Relaxed structures: amorphous Y88Al12 oxide

A learned potential made each cell by melting and quenching, and DFT then relaxed it at 0 K.

A cell of the glass, with its volume free (Al5O60Y35), relaxed in r2SCAN+rVV10:
100
Lattice="11.2399 0 0 0 11.2399 0 0 0 11.2399" pbc="T T T"
Y 0.861 2.791 0.18
Al 6.189 3.019 0.246
O 9.041 6.818 0.237
O 10.345 4.034 0.616
O 0.746 6.747 0.755
O 3.944 7.048 0.813
Y 6.42 11.11 0.826
O 1.854 9.66 0.977
O 10.162 9.721 1.138
O 7.13 9.058 1.213
Y 4.13 4.849 1.38
Y 3.772 1.56 1.635
O 6.396 5.791 1.571
Y 9.149 2.473 1.783
O 5.642 3.077 1.929
Y 10.149 5.773 1.955
Y 2.244 7.883 1.987
O 7.93 0.627 2.124
O 0.005 1.869 2.133
Y 0.452 10.981 2.066
Y 5.707 7.722 2.225
O 2.782 3.3 2.297
O 5.195 0.21 2.707
Y 8.805 9.417 2.754
O 2.315 0.533 2.867
O 8.643 4.275 2.88
O 4.414 5.671 3.406
O 3.973 8.572 3.395
O 9.19 7.319 3.482
Y 6.521 4.637 3.56
O 0.106 4.678 3.688
O 1.046 7.781 3.742
Y 1.526 2.702 3.896
O 10.757 10.241 4.018
Y 6.813 1.034 4.08
O 6.529 7.322 4.23
Y 3.679 10.671 4.196
O 8.845 1.931 4.394
O 7.968 10.43 4.606
Al 8.137 6.913 4.831
Y 9.742 3.841 4.904
Al 0.532 9.044 4.864
O 6.093 2.961 5.017
O 3.101 1.515 5.144
Y 4.384 7.072 5.062
Y 1.013 6.111 5.212
O 8.021 5.201 5.342
O 2.263 4.242 5.521
O 1.971 9.893 5.47
Y 9.78 0.383 5.645
O 0.174 2.16 5.815
O 5.23 10.841 5.867
Y 4.158 3.184 6.146
O 11.215 8.005 6.2
O 8.34 7.755 6.335
Y 7.166 9.531 6.397
O 5.224 5.333 6.462
O 2.654 7.05 6.543
O 10.755 5.133 6.553
Y 1.812 0.583 6.694
O 5.072 8.329 6.844
Y 7.075 4.194 7.152
O 11.19 10.842 7.212
Al 4.635 9.975 7.344
O 8.391 11.143 7.323
Y 1.121 3.761 7.396
Y 9.726 6.839 7.733
Y 1.421 8.667 7.762
O 2.616 2.213 7.858
O 8.386 2.607 7.97
O 5.482 2.752 7.98
Y 4.29 6.503 8.04
O 3.078 10.361 8.042
O 6.038 10.206 8.398
O 2.959 4.841 8.47
Y 6.899 1.058 8.601
O 8.252 5.341 8.742
O 0.273 7.128 8.962
Y 10.017 10.979 9.098
O 9.168 8.734 9.153
O 0.366 4.094 9.414
O 3.028 7.773 9.512
Y 3.801 2.99 9.552
Y 9.516 3.476 9.668
O 0.637 9.837 9.66
O 5.819 7.251 9.878
Y 7.244 9.055 9.984
Y 1.634 5.818 10.08
O 10.524 1.574 10.264
Y 2.627 10.465 10.332
O 7.826 11.143 10.259
Al 4.375 7.976 10.627
O 5.358 4.324 10.653
Y 7.286 5.706 10.814
O 5.423 1.559 10.863
Y 10.693 8.236 10.853
O 2.573 1.3 10.982
O 4.723 9.644 11.026
O 2.625 4.164 11.1
O 7.857 3.299 11.185

A cell of the glass, with its volume free (Al5O60Y35), relaxed in r2SCAN+rVV10:
100
Lattice="11.1845 0 0 0 11.1845 0 0 0 11.1845" pbc="T T T"
O 1.468 0.824 0.031
O 2.117 9.043 0.136
Y 3.513 1.721 0.21
Y 6.074 7.394 0.294
Al 0.54 2.285 0.412
O 8.005 2.871 0.49
O 4.79 9.085 0.818
Al 8.731 1.31 0.938
Y 6.077 4.231 1.004
Y 9.645 4.451 1.018
Y 2.426 5.023 1.068
O 7.792 5.746 1.223
Y 0.519 10.385 1.199
O 10.471 1.241 1.266
Y 9.317 7.797 1.364
Y 6.337 10.641 1.42
O 4.657 6.037 1.519
O 0.585 3.635 1.598
O 3.723 3.352 1.759
O 7.18 8.493 2.115
Y 3.157 8.631 2.115
O 8.135 0.593 2.445
O 2.091 6.678 2.509
O 10.124 6.156 2.554
O 2.118 10.432 2.665
O 10.467 9.117 2.758
O 9.232 3.494 3.023
O 5.491 0.571 3.114
O 6.215 3.821 3.177
Y 4.203 2.402 3.663
Y 0.139 2.884 3.675
Y 8.281 5.428 3.73
Y 4.34 5.991 3.728
Al 6.414 8.18 3.691
O 4.654 8.411 3.832
Y 7.584 2.261 3.871
Y 9.257 10.507 3.938
Y 0.455 6.981 4.111
O 2.145 2.092 4.291
O 6.474 6.54 4.31
O 10.66 0.956 4.554
O 7.396 9.289 4.624
Y 1.62 11.17 4.702
O 4.053 4.218 4.934
O 0.366 4.66 4.927
O 2.693 6.638 5.155
O 9.576 6.684 5.234
Y 5.867 10.92 5.212
O 7.918 0.678 5.329
O 1.324 8.949 5.308
O 5.445 1.939 5.474
O 8.052 3.97 5.512
O 3.7 10.751 5.591
Y 3.377 8.531 6.021
O 9.889 9.865 5.998
Y 5.882 3.937 6.228
Y 2.247 4.762 6.203
Y 8.42 8.254 6.332
Y 9.914 4.876 6.547
O 5.596 8.669 6.707
Y 9.514 0.794 6.784
O 1.485 0.363 6.926
Y 3.756 1.295 7.143
O 4.377 5.447 7.331
Y 0.466 9.499 7.296
O 10.625 2.669 7.541
O 0.612 5.677 7.521
O 7.752 6.512 7.539
O 5.517 0.076 7.878
O 2.368 3.258 7.891
O 5.279 2.876 8.008
O 7.86 9.725 7.968
Y 5.724 6.844 8.148
Al 6.14 9.676 8.063
O 2.359 8.761 8.342
O 8.272 1.7 8.512
O 10.305 8.118 8.503
O 10.647 11.057 8.644
Y 1.107 1.383 8.799
O 9.338 4.553 8.777
Al 9.479 2.842 8.917
O 3.199 0.767 9.213
Y 4.013 4.264 9.204
Y 0.678 4.566 9.311
Y 8.983 6.599 9.366
O 5.488 8.698 9.389
Y 6.331 1.528 9.493
Y 9.126 9.916 9.736
O 5.737 5.727 10.012
Y 1.009 7.716 9.984
Y 3.724 9.884 10.027
O 2.324 5.873 10.179
O 10.642 2.774 10.26
O 5.113 3.015 10.637
O 2.027 3.248 10.634
O 8.042 8.061 10.639
O 10.684 6.014 10.759
O 7.967 0.124 11.03
O 5.127 0.302 11.01
O 10.59 8.987 11.137

A cell of the glass, with its volume free (Al5O60Y35), relaxed in r2SCAN+rVV10:
100
Lattice="11.3323 0 0 0 11.3323 0 0 0 11.3323" pbc="T T T"
Y 10.343 3.768 0.093
O 0.478 8.594 0.065
Al 3.419 9.74 0.433
Y 1.134 1.528 0.492
O 3.197 2.438 0.529
O 5.118 10.362 0.454
Y 9.297 0.148 0.619
O 7.875 7.063 0.693
O 4.291 7.835 0.653
O 6.46 4.597 0.759
Y 6.357 8.517 1.217
O 7.449 1.472 1.347
O 0.872 3.852 1.391
O 10.229 1.888 1.651
O 9.411 4.605 1.909
O 1.633 6.795 1.991
O 2.807 9.512 2.124
O 10.197 7.334 2.223
Al 5.694 4.977 2.329
O 10.235 10.432 2.339
Y 0.47 8.857 2.353
Y 6.037 0.347 2.497
O 1.54 1.055 2.58
Y 2.731 3.001 2.658
O 4.005 4.815 2.675
O 5.935 6.725 2.715
Y 3.623 7.153 2.706
Y 0.086 5.37 2.765
Y 8.403 2.817 2.886
Y 8.327 6.254 2.86
O 6.807 9.696 2.932
O 4.329 1.299 3.304
O 6.75 4.238 3.541
Y 10.934 0.868 3.584
Y 2.738 11.008 3.897
O 7.146 1.374 4.087
O 1.127 4.279 4.266
Y 8.341 9.472 4.466
O 9.706 2.423 4.561
O 9.755 5.597 4.551
O 1.211 9.181 4.558
O 7.809 7.366 4.692
O 3.58 6.802 4.826
Y 5.426 2.695 4.99
O 9.704 11.035 5.042
O 3.271 2.71 5.224
O 1.156 0.549 5.259
Y 5.793 6.652 5.578
O 3.832 10.121 5.56
Y 2.699 4.814 5.66
Y 10.719 3.904 5.791
Al 8.988 6.586 5.905
Y 8.261 1.071 6.109
O 4.953 4.711 6.231
Y 2.692 8.272 6.189
O 7.243 10.096 6.21
Y 11.311 10.336 6.344
O 9.678 8.228 6.428
O 6.073 1.422 6.592
Y 2.303 1.571 6.914
O 7.511 6.027 6.858
O 1.105 3.428 7.061
O 10.042 5.572 7.133
O 1.738 6.171 7.128
Y 5.247 10.775 7.065
O 4.709 7.765 7.196
O 9.291 2.779 7.307
O 1.13 8.939 7.681
O 9.301 11.139 7.822
O 0.734 0.355 7.984
Y 11.214 7.172 7.973
Y 8.291 9.284 8.053
O 3.548 0.229 8.219
Y 8.381 4.568 8.243
Y 4.902 4.779 8.454
O 3.408 3.162 8.622
Y 10.407 1.475 8.838
Y 1.622 4.445 8.937
O 6.12 9.683 8.999
O 6.576 3.712 9.07
O 9.751 8.234 9.269
Y 4.691 7.871 9.351
O 3.309 5.949 9.593
Y 1.16 10.152 9.633
O 6.217 6.409 9.736
Y 3.835 1.445 10.01
O 0.473 2.875 9.997
O 5.957 0.989 10.101
O 0.283 6.012 10.097
O 2.918 8.863 10.203
O 9.026 2.222 10.435
O 8.799 5.182 10.377
Al 6.296 10.67 10.457
O 11.021 0.16 10.634
Y 7.011 2.672 10.881
Al 7.233 5.78 10.99
Y 2.058 6.992 11.129
O 2.512 11.212 11.083
Y 9.978 7.328 11.159
O 7.72 10.041 11.243

A cell of the glass, with its volume free (Al5O60Y35), relaxed in r2SCAN+rVV10:
100
Lattice="11.3704 0 0 0 11.3704 0 0 0 11.3704" pbc="T T T"
O 4.203 8.075 0.138
Y 4.955 3.223 0.226
O 2.163 5.912 0.258
Y 8.176 10.476 0.294
O 5.908 10.514 0.356
O 0.232 1.853 0.5
O 4.443 1.17 0.733
O 2.807 3.147 0.877
O 5.046 5.439 1.1
O 0.175 4.485 1.242
Y 11.255 9.626 1.193
Y 8.184 2.474 1.295
Y 2.369 1.018 1.435
Al 11.328 2.902 1.886
O 11.041 7.604 1.861
O 6.225 2.743 2.11
O 7.764 5.745 2.103
O 7.856 0.418 2.153
Y 2.245 4.755 2.197
Y 4.194 7.374 2.194
O 9.098 9.58 2.203
Y 5.584 0.236 2.361
O 1.116 10.766 2.687
O 9.88 2.671 2.83
Y 9.064 7.339 2.791
O 4.654 9.387 2.995
O 1.279 2.559 3.068
Y 6.104 4.699 3.175
O 2.429 6.726 3.162
O 3.701 0.733 3.379
Al 8.392 10.689 3.502
O 3.872 4.254 3.786
O 5.347 6.695 3.956
Y 2.888 10.183 4.227
Y 0.011 0.993 4.265
O 10.144 6.221 4.295
O 6.859 10.784 4.444
O 8.122 8.23 4.581
Y 3.148 2.407 4.709
Y 0.815 7.104 4.728
O 9.627 11.14 4.662
Y 9.719 4.09 4.764
Y 5.979 8.678 4.813
O 7.52 4.044 4.861
Y 3.645 5.934 5.297
O 1.782 0.402 5.37
O 2.759 8.084 5.438
O 1.525 5.278 5.555
O 11.02 2.592 5.695
O 4.465 10.116 5.792
O 5.241 2.461 5.851
Al 6.869 3.139 6.2
Y 9.266 7.229 6.215
Y 5.68 0.336 6.509
O 11.283 8.024 6.505
O 2.495 2.83 6.744
O 10.056 5.06 6.742
O 7.669 1.682 6.798
Y 8.939 11.158 6.791
O 5.691 7.717 6.91
O 4.607 5.234 7.093
Y 0.631 3.978 7.195
Y 3.632 8.723 7.37
Y 1.76 0.686 7.558
O 9.063 9.037 7.644
O 6.778 4.038 7.755
Al 6.164 5.854 7.75
O 7.876 6.497 7.757
O 3.969 0.761 7.943
O 7.016 10.735 7.922
Y 4.295 3.152 7.957
O 10.796 11.313 7.97
O 1.929 9.93 8.299
Y 11.167 9.149 8.411
Y 7.082 8.556 8.494
Y 9.373 5.001 8.835
O 2.854 7.374 8.857
O 1.033 2.178 9.005
O 9.596 2.866 9.022
Y 7.513 2.315 9.194
O 0.205 5.053 9.329
O 4.878 9.463 9.373
O 5.914 6.296 9.479
O 5.426 2.129 9.684
O 3.471 4.022 9.765
Y 10.607 1.131 9.95
Y 4.47 0.231 10.103
Y 3.836 6.098 10.204
Y 2.477 8.995 10.287
Y 1.445 3.65 10.561
O 0.454 8.43 10.579
O 9.26 6.205 10.665
O 7.206 8.418 10.821
O 8.387 1.156 10.868
O 10.19 10.491 10.869
O 7.312 3.796 10.969
Al 5.554 9.001 10.952
O 2.465 11.019 11.058
Y 7.221 5.978 11.326
Y 11.346 6.405 11.346

A cell of the glass, with its volume free (Al5O60Y35), relaxed in r2SCAN+rVV10:
100
Lattice="11.1937 0 0 0 11.1937 0 0 0 11.1937" pbc="T T T"
Y 9.838 8.525 0.019
Al 2.747 1.466 0.57
O 5.326 7.893 0.656
O 10.315 1.703 0.788
O 3.452 11.11 0.835
Y 8.286 0.657 0.898
O 4.139 2.583 0.927
O 8.699 4.374 0.868
O 10.936 6.719 0.854
O 2.445 7.358 0.884
O 0.387 9.741 1.006
Y 4.141 6.068 1.069
Y 11.164 3.714 1.189
O 6.514 10.464 1.219
Y 6.625 3.481 1.31
O 8.224 7.765 1.404
O 1.915 4.735 1.519
O 1.553 1.911 1.783
O 6.394 5.692 1.982
Y 0.141 0.168 2.365
O 7.158 1.737 2.411
Y 8.719 5.883 2.416
Y 6.319 8.581 2.454
Y 1.21 6.581 2.614
Y 5.091 0.493 2.664
Y 2.949 3.294 2.914
O 10.659 5.034 2.95
O 9.299 11.163 3.26
O 3.636 5.646 3.443
O 4.595 9.674 3.368
O 5.124 3.244 3.479
O 1.415 8.409 3.856
Y 5.778 5.308 4.04
O 3.322 1.135 4.196
O 8.097 4.417 4.229
O 6.816 7.367 4.316
Y 8.036 1.686 4.429
O 0.69 10.997 4.479
O 6.132 0.532 4.619
O 1.515 3.483 4.556
Y 2.864 9.949 4.738
Y 10.69 4.372 4.998
O 1.005 6.021 5.084
Y 9.892 10.144 5.275
Al 1.007 7.709 5.409
O 10.159 2.247 5.508
Y 4.85 2.254 5.613
Y 1.406 1.546 5.725
Y 2.879 4.999 5.691
Al 6.752 7.798 6.032
O 5.143 4.636 6.067
O 10.758 8.284 6.192
O 8.5 0.343 6.269
O 6.969 2.455 6.33
O 2.314 8.303 6.399
Y 7.747 4.429 6.482
O 5.283 8.688 6.46
Y 6.372 10.639 6.48
O 8.068 8.913 6.563
O 2.912 2.919 6.757
O 2.358 10.977 6.783
O 9.791 5.111 6.88
O 7.129 6.423 7.014
Al 9.925 1.457 7.112
O 4.992 0.86 7.278
O 10.596 10.967 7.39
O 2.975 5.623 7.731
O 0.425 2.144 7.796
Y 9.228 7.057 7.755
Y 0.88 9.389 7.928
Y 3.778 7.956 8.072
Y 5.139 5.046 8.374
Y 3.28 0.57 8.557
Y 6.659 1.936 8.642
O 9.107 1.866 8.634
Y 1.888 3.62 8.634
O 7.161 4.116 8.6
Y 8.753 10.162 8.594
O 6.762 10.926 8.829
O 10.317 8.519 9.001
O 4.559 2.823 9.095
O 5.336 6.997 9.241
O 3.975 9.803 9.342
O 1.898 7.938 9.384
O 1.378 10.755 9.585
O 8.899 6.089 9.703
Y 11.072 1.073 9.887
Y 8.994 3.928 9.859
O 7.727 8.587 9.937
O 2.221 2.006 10.177
O 0.108 4.109 10.153
O 3.031 4.837 10.305
Y 5.872 9.632 10.425
Y 1.251 6.201 10.548
O 9.484 10.756 10.538
Al 4.168 3.538 10.629
Y 7.035 6.64 10.73
O 7.339 2.219 10.812
O 5.502 4.694 10.924
Y 2.321 9.399 11.132
